Relaxed structures from a DFT study of an adlayer of N(CH3)2 on Si/Ti-terminated C54-TiSi2(131) (axes a < b < c)

They can include metastable forms and reference structures, such as a clean host or a free molecule. Learned potentials proposed many of the starting structures, and made any amorphous part.

A slab (C16H48N8Si48Ti24), relaxed in rev-vdW-DF2 with the first 36 atoms held:
144
Lattice="11.2998 0 0 -0.3276 9.7828 0 0 0 25" pbc="T T F"
Ti 2.534 0.134 6.02
Si -0.004 1.211 6
Si 8.731 2.317 6.04
Ti 6.192 3.394 6.02
Si 3.653 4.472 6
Si 1.088 5.578 6.04
Ti 9.849 6.655 6.02
Si 7.311 7.733 6
Si 4.746 8.839 6.04
Si 6.667 0.95 6.575
Si 4.103 2.057 6.615
Ti 1.564 3.134 6.596
Si 10.325 4.211 6.575
Si 7.76 5.317 6.615
Ti 5.221 6.395 6.596
Si 2.682 7.472 6.575
Si 0.117 8.578 6.615
Ti 8.879 9.656 6.596
Si 4.083 0.167 8.302
Si 1.518 1.274 8.342
Ti 10.279 2.351 8.322
Si 7.74 3.428 8.302
Si 5.175 4.535 8.342
Ti 2.636 5.612 8.322
Si 0.098 6.689 8.302
Si 8.832 7.796 8.342
Ti 6.294 8.873 8.322
Si 8.189 1.013 8.918
Ti 5.651 2.09 8.898
Si 3.112 3.168 8.878
Si 0.547 4.274 8.918
Ti 9.308 5.351 8.898
Si 6.769 6.428 8.878
Si 4.204 7.535 8.918
Ti 1.666 8.612 8.898
Si 10.427 9.69 8.878
Ti 3.086 1.325 10.63
Si 0.538 2.39 10.597
Si 4.157 5.665 10.62
Si 1.596 6.766 10.627
Si 5.528 0.209 10.668
Si 9.219 3.496 10.657
Si 7.848 8.907 10.665
Ti 10.409 7.853 10.769
Ti 6.725 4.664 10.859
Si 10.79 5.29 10.949
Si 7.114 2.022 10.989
Si 3.135 8.623 11.101
Si 4.652 3.228 11.192
Ti 5.749 7.557 11.156
Si 0.689 9.774 11.177
Ti 9.743 1.061 11.319
Ti 2.061 4.345 11.294
Si 8.286 6.588 11.429
Si 2.073 2.381 12.85
Si 4.683 1.4 12.891
Si 8.363 2.502 12.92
Ti 10.81 3.499 12.905
Ti 2.989 6.745 12.897
Ti 7.151 0.113 12.97
Si 0.491 5.871 12.951
Si 9.266 8.829 12.96
Si 5.7 5.921 13.148
Si 4.561 8.687 13.071
Si 3.793 4.372 13.321
Si 8.305 4.828 13.281
Si 0.501 8.251 13.283
Si 0.044 1.037 13.451
Ti 2.703 0.082 13.822
Ti 6.077 3.343 13.852
N 2.978 5.289 14.679
Ti 9.679 6.643 14.68
H 8.902 1.437 14.885
N 10.843 2.228 14.882
H 1.075 4.382 14.858
Si 7.074 6.924 14.974
N -0.037 7.959 15.103
N 6.801 8.791 15.135
H 3.777 7.163 15.224
H 5.541 0.405 15.271
H 7.133 1.942 15.332
H 3.574 2.021 15.383
H 9.003 3.127 15.441
H 2.432 3.397 15.374
C 2.055 4.416 15.371
H 0.849 6.106 15.433
H 10.654 0.01 15.462
C 9.511 2.154 15.458
H 1.953 7.481 15.462
H 4.72 8.524 15.502
H 1.452 1.912 15.648
H 4.822 5.792 15.627
C 3.78 6.115 15.572
H 8.811 8.959 15.702
C 5.52 9.233 15.709
N 3.045 0.025 15.849
N 5.661 3.362 15.782
H 10.512 4.488 15.825
C 0.963 7.132 15.758
C -0.275 9.117 15.948
C 0.477 2.217 16.01
C 7.828 9.156 16.126
H 0.67 9.642 16.095
C 3.465 1.349 16.244
C 6.673 2.427 16.22
H 8.084 0.425 16.408
H 1.907 4.732 16.413
H 9.542 1.807 16.506
H 0.543 3.18 16.519
H 7.904 4.727 16.458
H 3.352 6.106 16.587
N 9.822 6.285 16.64
H 4.445 1.308 16.741
H 3.751 3.666 16.661
N 6.649 6.392 16.659
H 0.155 1.496 16.776
H 6.241 1.616 16.827
H 7.48 2.876 16.822
C 10.385 4.974 16.808
H 0.869 7.165 16.849
H 5.593 9.366 16.798
C 4.81 3.742 16.904
H 10.613 8.827 16.919
H 2.78 1.798 16.997
H 2.818 7.993 17.009
H 7.709 8.565 17.045
C 2.743 9.073 17.112
H 4.976 4.766 17.237
C 7.369 5.273 17.235
H 0.078 5.017 17.305
H 9.748 4.312 17.434
H 5.007 7.564 17.364
H 6.688 4.586 17.748
C 5.885 7.027 17.723
H 1.84 9.288 17.727
H 3.601 9.401 17.728
H 4.989 3.085 17.773
C 9.853 6.954 17.927
H 8.075 5.597 18.007
H 9.217 7.846 17.958
H 10.883 7.25 18.223
H 6.486 7.734 18.338
H 5.522 6.256 18.428
H 9.515 6.279 18.737

A slab (C16H48N8Si48Ti24), relaxed in rev-vdW-DF2 with the first 36 atoms held:
144
Lattice="11.2998 0 0 -0.3276 9.7828 0 0 0 25" pbc="T T F"
Ti 2.534 0.134 6.02
Si -0.004 1.211 6
Si 8.731 2.317 6.04
Ti 6.192 3.394 6.02
Si 3.653 4.472 6
Si 1.088 5.578 6.04
Ti 9.849 6.655 6.02
Si 7.311 7.733 6
Si 4.746 8.839 6.04
Si 6.667 0.95 6.575
Si 4.103 2.057 6.615
Ti 1.564 3.134 6.596
Si 10.325 4.211 6.575
Si 7.76 5.317 6.615
Ti 5.221 6.395 6.596
Si 2.682 7.472 6.575
Si 0.117 8.578 6.615
Ti 8.879 9.656 6.596
Si 4.083 0.167 8.302
Si 1.518 1.274 8.342
Ti 10.279 2.351 8.322
Si 7.74 3.428 8.302
Si 5.175 4.535 8.342
Ti 2.636 5.612 8.322
Si 0.098 6.689 8.302
Si 8.832 7.796 8.342
Ti 6.294 8.873 8.322
Si 8.189 1.013 8.918
Ti 5.651 2.09 8.898
Si 3.112 3.168 8.878
Si 0.547 4.274 8.918
Ti 9.308 5.351 8.898
Si 6.769 6.428 8.878
Si 4.204 7.535 8.918
Ti 1.666 8.612 8.898
Si 10.427 9.69 8.878
Si 0.516 2.389 10.542
Si 5.611 0.196 10.593
Ti 3.049 1.316 10.649
Si 4.144 5.646 10.603
Si 9.231 3.526 10.683
Si 1.598 6.784 10.686
Ti 10.36 7.86 10.677
Si 7.818 8.909 10.68
Ti 6.687 4.643 10.808
Ti 5.735 7.521 11.134
Si 7.162 2.135 11.156
Si 10.83 5.428 11.167
Si 3.23 8.65 11.166
Si 0.642 9.76 11.232
Ti 9.748 1.043 11.263
Si 4.585 3.248 11.286
Ti 2.042 4.308 11.33
Si 8.269 6.55 11.319
Si 4.69 1.212 12.639
Ti 10.888 3.584 12.799
Si 0.655 7.803 12.836
Ti 7.095 0.291 12.947
Si 1.978 2.308 12.88
Ti 3.194 6.82 12.881
Si 9.196 8.88 12.942
Si 8.369 4.613 12.956
Si 3.701 4.298 13.282
Si 4.909 8.486 13.337
Si 8.77 2.184 13.369
Si 11.245 0.954 13.463
Si 5.836 5.872 13.5
Ti 2.194 9.677 13.642
Si 1.013 5.533 13.744
Ti 9.867 6.535 13.748
Ti 6.309 3.228 13.75
Si 7.339 7.782 14.321
N 2.924 2.979 14.513
H 5.923 0.564 14.601
H 2.475 7.673 14.684
H 7.727 0.492 14.787
H 3.774 6.384 14.76
H 4.178 1.295 14.916
N 9.944 1.786 14.924
H 1.008 3.705 14.998
H 10.378 3.913 15.028
N 5.955 4.927 15.202
C 2.82 6.755 15.242
C 6.772 0.874 15.283
C 3.96 2.294 15.282
H 4.895 2.854 15.271
H 10.715 8.629 15.266
C 1.776 3.056 15.414
N 1.802 5.792 15.391
H 7.872 5.781 15.419
H 1.359 2.052 15.5
H 9.05 9.636 15.508
N 6.824 2.234 15.621
C 10.148 3.033 15.665
H 3.893 4.688 15.685
N 10.123 6.638 15.721
H 4.197 9.144 15.733
N 2.189 9.73 15.72
C 7.208 5.085 15.938
H 0.71 7.634 15.859
C 9.564 0.828 15.958
H 7.747 4.141 16.002
H 5.152 7.509 15.982
C 10.936 7.819 15.973
H 6.668 0.202 16.138
H 9.205 3.263 16.179
C 4.853 4.851 16.178
H 3.164 7.147 16.201
N 7.184 7.975 16.153
H 3.66 2.221 16.334
H 0.609 0.52 16.365
H 10.932 2.917 16.43
H 2.078 3.405 16.404
C 3.406 9.436 16.427
H 8.679 1.19 16.482
H 10.35 0.733 16.717
C 5.887 7.787 16.74
C 1.592 0.298 16.768
C 1.51 5.54 16.795
H 4.775 5.76 16.779
H 5.011 4.029 16.883
H 0.684 4.843 16.929
H 10.02 4.87 16.923
H 4.105 0.514 17.026
H 7.01 5.458 16.954
C 9.823 5.944 16.967
H 10.776 8.196 16.995
H 9.068 8.426 17.039
C 6.634 2.349 17.07
H 3.264 8.628 17.178
H 2.395 5.117 17.312
H 8.775 6.056 17.256
H 1.255 6.471 17.33
C 8.016 8.353 17.276
H 5.543 8.7 17.269
H 1.94 1.182 17.353
H 5.595 2.126 17.39
H 6.892 3.334 17.468
H 5.92 7.005 17.528
H 1.165 9.264 17.514
H 7.263 1.616 17.616
H 7.681 9.322 17.711
H 10.421 6.345 17.8
H 7.904 7.619 18.101
